Relaxed surfaces of Mn3Si2P6O25 (R-3)

Miller indices refer to the conventional cell with roughly a = 8.0 Å, c = 24.6 Å. A slab's termination, or an adsorbate's site, needn't be the most stable one. Unless it was free, the lattice is the bulk crystal's, which may come from another functional.

A (0001) slab (12 Mn, 100 O, 24 P and 8 Si atoms), relaxed in r2SCAN+U:
144
Lattice="7.9725 0 0 0 13.8087 0 0 0 31.087" pbc="T T F"
Mn 7.957 0.038 6.195
O 0.723 1.736 6.802
O 1.096 12.356 6.774
O 6.112 13.62 6.778
O 5.093 5.743 6.884
O 2.487 6.641 7.013
O 4.501 8.081 7.038
O 5.026 3.5 8.005
O 6.462 9.4 7.974
O 1 10.251 8.039
O 4.352 0.912 8.096
O 2.511 2.776 8.135
O 0.469 7.7 8.096
P 1.083 2.123 8.213
P 5.25 5.053 8.234
P 1.233 11.802 8.169
P 5.58 13.732 8.185
P 5.026 8.808 8.276
P 1.734 6.815 8.354
Si 4.001 2.4 8.637
Si 7.935 9.152 8.609
O 4.097 9.952 8.631
O 0.08 3.135 8.734
O 6.659 5.297 8.748
O 2.618 12.093 8.7
O 5.167 12.359 8.673
O 1.302 5.433 8.777
O 0.136 12.281 9.147
O 6.548 0.624 9.168
O 1.235 0.921 9.173
O 4.177 5.429 9.269
O 2.578 7.573 9.374
O 5.28 7.847 9.451
Mn 3.978 11.455 9.789
Mn 7.965 4.6 9.866
O 4.06 2.406 10.223
O 7.917 9.203 10.195
Mn 7.958 13.804 10.255
Mn 4.012 6.892 10.432
O 6.687 3.733 10.935
O 2.732 10.55 10.895
O 5.388 10.81 10.871
O 3.854 12.983 10.894
O 1.383 3.912 10.962
O 7.854 6.151 10.953
O 7.769 1.478 11.396
O 6.755 12.893 11.374
O 1.373 13.204 11.378
O 2.799 5.949 11.465
O 5.365 6.26 11.507
O 3.808 8.335 11.584
Si 3.999 2.297 11.805
Si 7.945 9.207 11.782
P 6.195 11.6 11.918
P 2.773 13.348 11.926
P 6.951 2.613 11.963
P 2.219 4.669 12.005
P 6.779 6.482 11.998
P 2.944 9.502 11.997
O 3.084 1.046 12.286
O 1.484 9.011 12.345
O 7.361 10.618 12.333
O 5.51 2.117 12.378
O 3.356 3.658 12.421
O 7.027 7.994 12.36
O 7.647 3.081 13.226
O 5.442 11.947 13.188
O 2.824 12.557 13.224
O 1.482 5.07 13.268
O 6.849 5.68 13.278
O 3.577 10 13.281
Mn 7.97 4.603 14.293
Mn 3.983 11.508 14.293
O 1.119 3.527 15.307
O 6.486 4.137 15.318
O 4.389 13.016 15.305
O 0.321 6.126 15.36
O 5.142 10.459 15.362
O 2.525 11.07 15.397
O 6.483 0.196 16.241
O 0.941 1.213 16.226
O 4.611 5.549 16.164
O 2.458 7.091 16.206
O 4.884 8.161 16.3
O 0.606 12.398 16.254
P 1.188 2.726 16.588
P 5.749 4.538 16.58
P 1.016 6.594 16.622
P 5.024 13.514 16.589
P 5.195 9.668 16.659
P 1.772 11.416 16.668
Si 0.022 0.001 16.803
Si 3.968 6.91 16.78
O 4.16 0.872 17.003
O 2.602 2.947 17.078
O 5.169 3.258 17.121
O 0.199 7.729 17.189
O 6.595 9.812 17.207
O 1.213 10.123 17.212
O 0.113 3.057 17.632
O 6.585 5.296 17.623
O 1.281 5.475 17.65
O 4.114 10.032 17.692
O 2.579 12.207 17.715
O 5.236 12.466 17.691
Mn 3.955 2.316 18.155
Mn 0.009 9.212 18.33
O 0.05 0.006 18.391
O 3.906 6.802 18.362
Mn 0.003 4.608 18.72
Mn 3.989 11.561 18.796
O 2.687 1.361 19.136
O 5.388 1.635 19.214
O 3.791 3.779 19.316
O 6.732 8.287 19.412
O 1.419 8.583 19.419
O 7.831 10.735 19.437
O 6.666 3.775 19.808
O 1.309 3.91 19.837
O 7.887 6.073 19.852
Si 3.966 6.806 19.948
O 2.8 10.656 19.912
O 5.349 10.923 19.887
Si 0.032 0.055 19.977
O 3.87 13.065 19.955
P 6.234 2.393 20.232
P 2.94 0.4 20.31
P 2.718 4.154 20.353
O 5.456 6.431 20.449
P 6.884 7.084 20.372
P 2.387 9.283 20.401
P 6.734 11.214 20.417
O 7.498 1.507 20.491
O 3.615 8.294 20.489
O 6.967 12.765 20.546
O 2.941 5.707 20.581
O 1.504 13.616 20.612
O 3.466 1.125 21.548
O 5.483 2.573 21.574
O 2.873 3.462 21.7
O 7.243 7.472 21.783
O 1.856 9.396 21.808
O 6.872 10.66 21.812
Mn 0.01 9.169 22.389

A (0001) slab with H added as an adsorbate (1 H, 12 Mn, 100 O, 24 P and 8 Si atoms, net moment 1 μB), relaxed in r2SCAN+U with the first 45 atoms held:
145
Lattice="7.9725 0 0 0 13.8087 0 0 0 31.087" pbc="T T F"
Mn 7.957 0.038 6.195
O 0.723 1.736 6.802
O 1.096 12.356 6.774
O 6.112 13.62 6.778
O 5.093 5.743 6.884
O 2.487 6.641 7.013
O 4.501 8.081 7.038
O 5.026 3.5 8.005
O 6.462 9.4 7.974
O 1 10.251 8.039
O 4.352 0.912 8.096
O 2.511 2.776 8.135
O 0.469 7.7 8.096
P 1.083 2.123 8.213
P 5.25 5.053 8.234
P 1.233 11.802 8.169
P 5.58 13.732 8.185
P 5.026 8.808 8.276
P 1.734 6.815 8.354
Si 4.001 2.4 8.637
Si 7.935 9.152 8.609
O 4.097 9.952 8.631
O 0.08 3.135 8.734
O 6.659 5.297 8.748
O 2.618 12.093 8.7
O 5.167 12.359 8.673
O 1.302 5.433 8.777
O 0.136 12.281 9.147
O 6.548 0.624 9.168
O 1.235 0.921 9.173
O 4.177 5.429 9.269
O 2.578 7.573 9.374
O 5.28 7.847 9.451
Mn 3.978 11.455 9.789
Mn 7.965 4.6 9.866
O 4.06 2.406 10.223
O 7.917 9.203 10.195
Mn 7.958 13.804 10.255
Mn 4.012 6.892 10.432
O 6.687 3.733 10.935
O 2.732 10.55 10.895
O 5.388 10.81 10.871
O 3.854 12.983 10.894
O 1.383 3.912 10.962
O 7.854 6.151 10.953
O 7.769 1.477 11.393
O 6.759 12.891 11.369
O 1.372 13.206 11.37
O 2.796 5.95 11.468
O 5.366 6.26 11.51
O 3.805 8.334 11.584
Si 4 2.299 11.805
Si 7.944 9.205 11.784
P 6.195 11.602 11.916
P 2.771 13.353 11.921
P 6.953 2.612 11.963
P 2.217 4.669 12.008
P 6.78 6.475 12.003
P 2.945 9.504 11.998
O 3.081 1.049 12.282
O 1.484 9.017 12.348
O 7.354 10.614 12.336
O 5.51 2.116 12.378
O 3.358 3.66 12.42
O 7.032 7.989 12.364
O 7.651 3.072 13.227
O 5.438 11.966 13.18
O 2.815 12.561 13.217
O 1.482 5.062 13.274
O 6.85 5.667 13.279
O 3.588 10.007 13.274
Mn 7.97 4.588 14.304
Mn 3.98 11.525 14.282
O 1.128 3.529 15.333
O 6.49 4.106 15.33
O 5.153 10.495 15.341
O 4.369 13.043 15.294
O 0.303 6.108 15.369
O 2.512 11.067 15.367
O 4.625 5.547 16.138
O 6.474 0.206 16.233
O 0.934 1.212 16.232
O 2.451 7.062 16.183
O 4.871 8.172 16.192
O 0.589 12.395 16.236
P 1.186 2.72 16.613
P 5.741 4.521 16.584
P 1.016 6.57 16.625
P 5.187 9.662 16.613
P 1.76 11.415 16.638
P 5.016 13.52 16.582
Si 3.98 6.92 16.716
Si 0.011 13.807 16.799
O 4.153 0.86 17.043
O 2.584 2.928 17.139
O 5.134 3.261 17.13
O 0.207 7.717 17.185
O 6.592 9.782 17.165
O 1.209 10.117 17.187
O 0.094 3.046 17.646
O 6.573 5.279 17.632
O 5.244 12.439 17.65
O 1.271 5.464 17.663
O 4.113 10.009 17.651
O 2.578 12.206 17.673
Mn 3.957 2.297 18.213
O 3.964 6.883 18.301
Mn 0.001 9.208 18.293
O 0.042 13.797 18.385
Mn 7.951 4.586 18.737
Mn 3.984 11.562 18.748
O 2.707 1.355 19.212
O 5.406 1.647 19.23
O 3.801 3.791 19.369
O 6.72 8.292 19.393
O 1.396 8.592 19.426
O 7.82 10.739 19.393
O 1.308 3.913 19.849
O 6.683 3.77 19.866
O 7.864 6.076 19.855
Si 3.959 6.86 19.883
O 2.77 10.681 19.861
O 5.339 10.907 19.858
O 3.879 13.024 19.881
Si 0.047 0.043 19.973
P 6.249 2.384 20.282
P 6.853 7.085 20.345
P 2.963 0.339 20.358
P 2.706 4.232 20.36
O 5.425 6.445 20.43
O 3.631 8.348 20.447
P 2.392 9.312 20.361
P 6.723 11.214 20.368
O 7.526 1.494 20.494
O 2.871 5.807 20.45
O 6.959 12.754 20.532
O 1.509 13.549 20.597
O 3.495 0.935 21.615
O 5.532 2.469 21.631
H 4.688 1.894 21.697
O 2.9 3.647 21.733
O 7.202 7.495 21.766
O 1.881 9.424 21.79
O 6.88 10.63 21.764
Mn 0.036 9.165 22.241

A (0001) slab with H added as an adsorbate (1 H, 12 Mn, 100 O, 24 P and 8 Si atoms, net moment 1 μB), relaxed in r2SCAN+U with the first 45 atoms held:
145
Lattice="7.9725 0 0 0 13.8087 0 0 0 31.087" pbc="T T F"
Mn 7.957 0.038 6.195
O 0.723 1.736 6.802
O 1.096 12.356 6.774
O 6.112 13.62 6.778
O 5.093 5.743 6.884
O 2.487 6.641 7.013
O 4.501 8.081 7.038
O 5.026 3.5 8.005
O 6.462 9.4 7.974
O 1 10.251 8.039
O 4.352 0.912 8.096
O 2.511 2.776 8.135
O 0.469 7.7 8.096
P 1.083 2.123 8.213
P 5.25 5.053 8.234
P 1.233 11.802 8.169
P 5.58 13.732 8.185
P 5.026 8.808 8.276
P 1.734 6.815 8.354
Si 4.001 2.4 8.637
Si 7.935 9.152 8.609
O 4.097 9.952 8.631
O 0.08 3.135 8.734
O 6.659 5.297 8.748
O 2.618 12.093 8.7
O 5.167 12.359 8.673
O 1.302 5.433 8.777
O 0.136 12.281 9.147
O 6.548 0.624 9.168
O 1.235 0.921 9.173
O 4.177 5.429 9.269
O 2.578 7.573 9.374
O 5.28 7.847 9.451
Mn 3.978 11.455 9.789
Mn 7.965 4.6 9.866
O 4.06 2.406 10.223
O 7.917 9.203 10.195
Mn 7.958 13.804 10.255
Mn 4.012 6.892 10.432
O 6.687 3.733 10.935
O 2.732 10.55 10.895
O 5.388 10.81 10.871
O 3.854 12.983 10.894
O 1.383 3.912 10.962
O 7.854 6.151 10.953
O 7.77 1.478 11.394
O 6.755 12.893 11.376
O 1.373 13.206 11.374
O 2.799 5.949 11.463
O 5.366 6.259 11.512
O 3.804 8.333 11.583
Si 4.001 2.297 11.805
Si 7.942 9.208 11.783
P 6.191 11.602 11.92
P 2.772 13.35 11.923
P 6.953 2.613 11.962
P 2.221 4.668 12.004
P 6.78 6.479 12.001
P 2.942 9.501 11.995
O 3.085 1.046 12.286
O 1.481 9.014 12.345
O 7.354 10.617 12.337
O 5.512 2.116 12.378
O 3.358 3.657 12.419
O 7.025 7.994 12.36
O 7.652 3.08 13.223
O 5.435 11.954 13.189
O 2.816 12.555 13.219
O 1.487 5.07 13.269
O 6.859 5.681 13.284
O 3.581 9.999 13.276
Mn 0.008 4.596 14.296
Mn 3.97 11.509 14.288
O 1.129 3.519 15.306
O 6.497 4.124 15.316
O 4.333 13.018 15.32
O 0.334 6.103 15.378
O 5.137 10.462 15.355
O 2.495 11.061 15.372
O 6.463 0.159 16.19
O 0.929 1.198 16.197
O 4.627 5.506 16.209
O 2.48 7.061 16.2
O 4.894 8.139 16.24
O 0.586 12.386 16.281
P 1.222 2.703 16.576
P 5.782 4.504 16.597
P 1.045 6.563 16.636
P 5.201 9.638 16.63
P 5.018 13.479 16.594
P 1.759 11.399 16.655
Si 7.967 0.003 16.782
Si 3.993 6.894 16.77
O 2.655 2.879 17.017
O 4.19 0.816 17.108
O 5.23 3.195 17.115
O 0.228 7.699 17.206
O 6.6 9.769 17.181
O 1.214 10.101 17.199
O 6.629 5.255 17.632
O 0.183 3.033 17.656
O 1.325 5.45 17.663
O 4.115 9.982 17.671
O 2.587 12.179 17.691
O 5.257 12.394 17.658
Mn 3.991 2.331 18.175
Mn 0.016 9.192 18.321
O 7.93 0.085 18.368
O 3.955 6.866 18.355
Mn 0.049 4.578 18.743
Mn 3.991 11.509 18.761
O 2.67 1.412 19.193
O 3.788 3.88 19.184
O 5.344 1.703 19.334
O 6.748 8.28 19.416
O 1.42 8.575 19.428
O 7.814 10.736 19.404
O 6.723 3.778 19.817
O 7.914 6.072 19.842
O 1.35 3.903 19.917
Si 3.995 6.832 19.939
O 2.788 10.652 19.889
O 5.328 10.876 19.878
O 3.843 13.047 19.878
Si 7.925 0.064 19.954
P 2.873 0.333 20.255
P 6.245 2.444 20.33
P 2.788 4.174 20.333
P 6.91 7.073 20.371
P 2.391 9.282 20.4
P 6.716 11.198 20.388
O 5.477 6.433 20.452
O 3.63 8.312 20.498
O 6.896 12.756 20.499
O 1.441 13.537 20.506
O 7.463 1.488 20.581
O 2.964 5.738 20.552
O 3.385 0.936 21.575
O 3.149 3.454 21.604
O 5.614 2.633 21.715
H 4.644 2.923 21.733
O 7.27 7.463 21.783
O 1.864 9.413 21.808
O 6.878 10.662 21.787
Mn 0.015 9.173 22.372

A (0001) slab with H added as an adsorbate (1 H, 12 Mn, 100 O, 24 P and 8 Si atoms, net moment 1 μB), relaxed in r2SCAN+U with the first 45 atoms held:
145
Lattice="7.9725 0 0 0 13.8087 0 0 0 31.087" pbc="T T F"
Mn 7.957 0.038 6.195
O 0.723 1.736 6.802
O 1.096 12.356 6.774
O 6.112 13.62 6.778
O 5.093 5.743 6.884
O 2.487 6.641 7.013
O 4.501 8.081 7.038
O 5.026 3.5 8.005
O 6.462 9.4 7.974
O 1 10.251 8.039
O 4.352 0.912 8.096
O 2.511 2.776 8.135
O 0.469 7.7 8.096
P 1.083 2.123 8.213
P 5.25 5.053 8.234
P 1.233 11.802 8.169
P 5.58 13.732 8.185
P 5.026 8.808 8.276
P 1.734 6.815 8.354
Si 4.001 2.4 8.637
Si 7.935 9.152 8.609
O 4.097 9.952 8.631
O 0.08 3.135 8.734
O 6.659 5.297 8.748
O 2.618 12.093 8.7
O 5.167 12.359 8.673
O 1.302 5.433 8.777
O 0.136 12.281 9.147
O 6.548 0.624 9.168
O 1.235 0.921 9.173
O 4.177 5.429 9.269
O 2.578 7.573 9.374
O 5.28 7.847 9.451
Mn 3.978 11.455 9.789
Mn 7.965 4.6 9.866
O 4.06 2.406 10.223
O 7.917 9.203 10.195
Mn 7.958 13.804 10.255
Mn 4.012 6.892 10.432
O 6.687 3.733 10.935
O 2.732 10.55 10.895
O 5.388 10.81 10.871
O 3.854 12.983 10.894
O 1.383 3.912 10.962
O 7.854 6.151 10.953
O 7.77 1.478 11.394
O 6.755 12.893 11.376
O 1.372 13.206 11.372
O 2.798 5.949 11.464
O 5.366 6.259 11.512
O 3.804 8.332 11.582
Si 4.002 2.296 11.805
Si 7.941 9.208 11.783
P 6.191 11.603 11.921
P 2.771 13.35 11.922
P 6.954 2.613 11.963
P 2.221 4.668 12.005
P 6.78 6.479 12.002
P 2.941 9.501 11.995
O 3.085 1.046 12.286
O 1.481 9.015 12.345
O 7.353 10.617 12.338
O 5.512 2.116 12.379
O 3.359 3.657 12.419
O 7.026 7.994 12.36
O 7.653 3.079 13.224
O 5.433 11.957 13.188
O 2.813 12.554 13.216
O 1.489 5.068 13.271
O 6.859 5.68 13.284
O 3.582 9.998 13.275
Mn 0.009 4.597 14.299
Mn 3.968 11.509 14.287
O 1.127 3.524 15.318
O 6.498 4.126 15.318
O 4.324 13.022 15.316
O 0.332 6.104 15.379
O 5.137 10.467 15.351
O 2.488 11.062 15.364
O 6.456 0.16 16.18
O 0.916 1.2 16.196
O 4.627 5.501 16.217
O 2.481 7.055 16.203
O 4.893 8.139 16.223
O 0.578 12.386 16.279
P 1.214 2.701 16.584
P 5.776 4.492 16.599
P 1.045 6.562 16.638
P 5.197 9.638 16.624
P 1.755 11.401 16.648
P 5.015 13.475 16.589
Si 7.957 0.003 16.779
Si 3.997 6.897 16.767
O 2.645 2.865 17.031
O 4.184 0.803 17.12
O 5.222 3.177 17.098
O 0.229 7.697 17.209
O 6.597 9.764 17.178
O 1.211 10.103 17.196
O 6.618 5.238 17.646
O 5.26 12.385 17.646
O 0.176 3.029 17.668
O 1.319 5.446 17.663
O 4.11 9.979 17.661
O 2.585 12.186 17.678
Mn 3.989 2.317 18.179
Mn 0.015 9.196 18.319
O 7.911 0.092 18.365
O 3.971 6.886 18.352
Mn 3.986 11.516 18.749
Mn 0.042 4.578 18.752
O 3.811 3.911 19.144
O 2.701 1.417 19.242
O 5.344 1.72 19.34
O 6.752 8.285 19.417
O 1.418 8.577 19.431
O 7.811 10.738 19.402
O 7.918 6.074 19.844
O 6.74 3.784 19.857
O 1.382 3.908 19.908
Si 4.008 6.854 19.935
O 2.778 10.659 19.873
O 5.324 10.866 19.861
O 3.846 13.023 19.882
Si 7.918 0.055 19.95
P 2.876 0.298 20.275
P 2.824 4.198 20.293
P 6.234 2.449 20.359
P 6.918 7.08 20.374
P 2.39 9.293 20.395
P 6.705 11.194 20.38
O 2.981 5.751 20.539
O 5.484 6.448 20.459
O 3.633 8.328 20.498
O 6.882 12.753 20.494
O 1.435 13.503 20.482
O 7.461 1.483 20.586
O 3.19 3.439 21.551
O 3.297 0.837 21.653
H 3.308 1.837 21.714
O 5.552 2.625 21.715
O 7.289 7.47 21.783
O 1.867 9.427 21.805
O 6.864 10.658 21.78
Mn 0.02 9.187 22.366

A (0001) slab (12 Mn, 100 O, 24 P and 8 Si atoms), relaxed in r2SCAN+U with the first 45 atoms held:
144
Lattice="7.9725 0 0 0 13.8087 0 0 0 31.087" pbc="T T F"
Mn 7.957 0.038 6.195
O 0.723 1.736 6.802
O 1.096 12.356 6.774
O 6.112 13.62 6.778
O 5.093 5.743 6.884
O 2.487 6.641 7.013
O 4.501 8.081 7.038
O 5.026 3.5 8.005
O 6.462 9.4 7.974
O 1 10.251 8.039
O 4.352 0.912 8.096
O 2.511 2.776 8.135
O 0.469 7.7 8.096
P 1.083 2.123 8.213
P 5.25 5.053 8.234
P 1.233 11.802 8.169
P 5.58 13.732 8.185
P 5.026 8.808 8.276
P 1.734 6.815 8.354
Si 4.001 2.4 8.637
Si 7.935 9.152 8.609
O 4.097 9.952 8.631
O 0.08 3.135 8.734
O 6.659 5.297 8.748
O 2.618 12.093 8.7
O 5.167 12.359 8.673
O 1.302 5.433 8.777
O 0.136 12.281 9.147
O 6.548 0.624 9.168
O 1.235 0.921 9.173
O 4.177 5.429 9.269
O 2.578 7.573 9.374
O 5.28 7.847 9.451
Mn 3.978 11.455 9.789
Mn 7.965 4.6 9.866
O 4.06 2.406 10.223
O 7.917 9.203 10.195
Mn 7.958 13.804 10.255
Mn 4.012 6.892 10.432
O 6.687 3.733 10.935
O 2.732 10.55 10.895
O 5.388 10.81 10.871
O 3.854 12.983 10.894
O 1.383 3.912 10.962
O 7.854 6.151 10.953
O 7.77 1.478 11.394
O 6.754 12.894 11.378
O 1.373 13.206 11.374
O 2.798 5.949 11.462
O 5.366 6.258 11.512
O 3.805 8.333 11.583
Si 4.002 2.296 11.805
Si 7.941 9.208 11.782
P 6.191 11.602 11.921
P 2.772 13.35 11.924
P 6.954 2.613 11.962
P 2.222 4.668 12.004
P 6.78 6.48 12.001
P 2.94 9.5 11.995
O 3.085 1.046 12.286
O 1.48 9.012 12.343
O 7.355 10.617 12.337
O 5.512 2.115 12.379
O 3.359 3.657 12.419
O 7.023 7.995 12.358
O 7.653 3.082 13.222
O 5.433 11.949 13.192
O 2.817 12.555 13.219
O 1.49 5.069 13.27
O 6.861 5.685 13.284
O 3.576 9.997 13.278
Mn 0.01 4.599 14.295
Mn 3.967 11.506 14.29
O 1.123 3.516 15.307
O 6.496 4.132 15.31
O 4.337 13.012 15.322
O 0.34 6.104 15.379
O 5.129 10.452 15.358
O 2.483 11.072 15.371
O 6.46 0.158 16.2
O 0.923 1.195 16.203
O 4.624 5.498 16.224
O 2.484 7.062 16.21
O 4.901 8.129 16.253
O 0.575 12.385 16.311
P 1.22 2.7 16.577
P 5.782 4.496 16.595
P 1.048 6.562 16.641
P 5.202 9.632 16.635
P 5.018 13.469 16.598
P 1.755 11.398 16.662
Si 7.961 0.008 16.802
Si 3.994 6.89 16.784
O 2.655 2.872 17.009
O 4.181 0.8 17.114
O 5.236 3.176 17.094
O 0.228 7.694 17.212
O 6.602 9.769 17.183
O 1.218 10.094 17.202
O 6.626 5.242 17.638
O 0.186 3.03 17.662
O 1.326 5.445 17.663
O 4.117 9.973 17.678
O 2.588 12.174 17.697
O 5.257 12.385 17.662
Mn 3.996 2.321 18.16
Mn 0.018 9.192 18.326
O 7.914 0.115 18.388
O 3.954 6.86 18.369
Mn 0.046 4.574 18.749
Mn 3.99 11.501 18.766
O 3.808 3.896 19.143
O 2.679 1.425 19.204
O 5.332 1.722 19.331
O 6.753 8.28 19.42
O 1.421 8.571 19.436
O 7.815 10.739 19.406
O 6.73 3.789 19.828
O 7.925 6.072 19.843
O 1.378 3.894 19.916
O 2.792 10.643 19.896
O 5.329 10.875 19.883
O 3.824 13.039 19.877
Si 7.901 0.089 19.975
Si 4.009 6.827 19.954
P 2.868 0.335 20.254
P 2.823 4.163 20.296
P 6.195 2.474 20.36
P 6.924 7.074 20.377
P 2.39 9.275 20.411
P 6.718 11.199 20.392
O 5.492 6.435 20.461
O 3.626 8.3 20.516
O 6.892 12.757 20.506
O 1.426 13.569 20.517
O 7.413 1.5 20.616
O 3 5.711 20.574
O 3.407 0.904 21.588
O 3.178 3.365 21.55
O 5.502 2.719 21.696
O 7.292 7.464 21.786
O 1.864 9.412 21.817
O 6.88 10.661 21.79
Mn 0.016 9.178 22.392
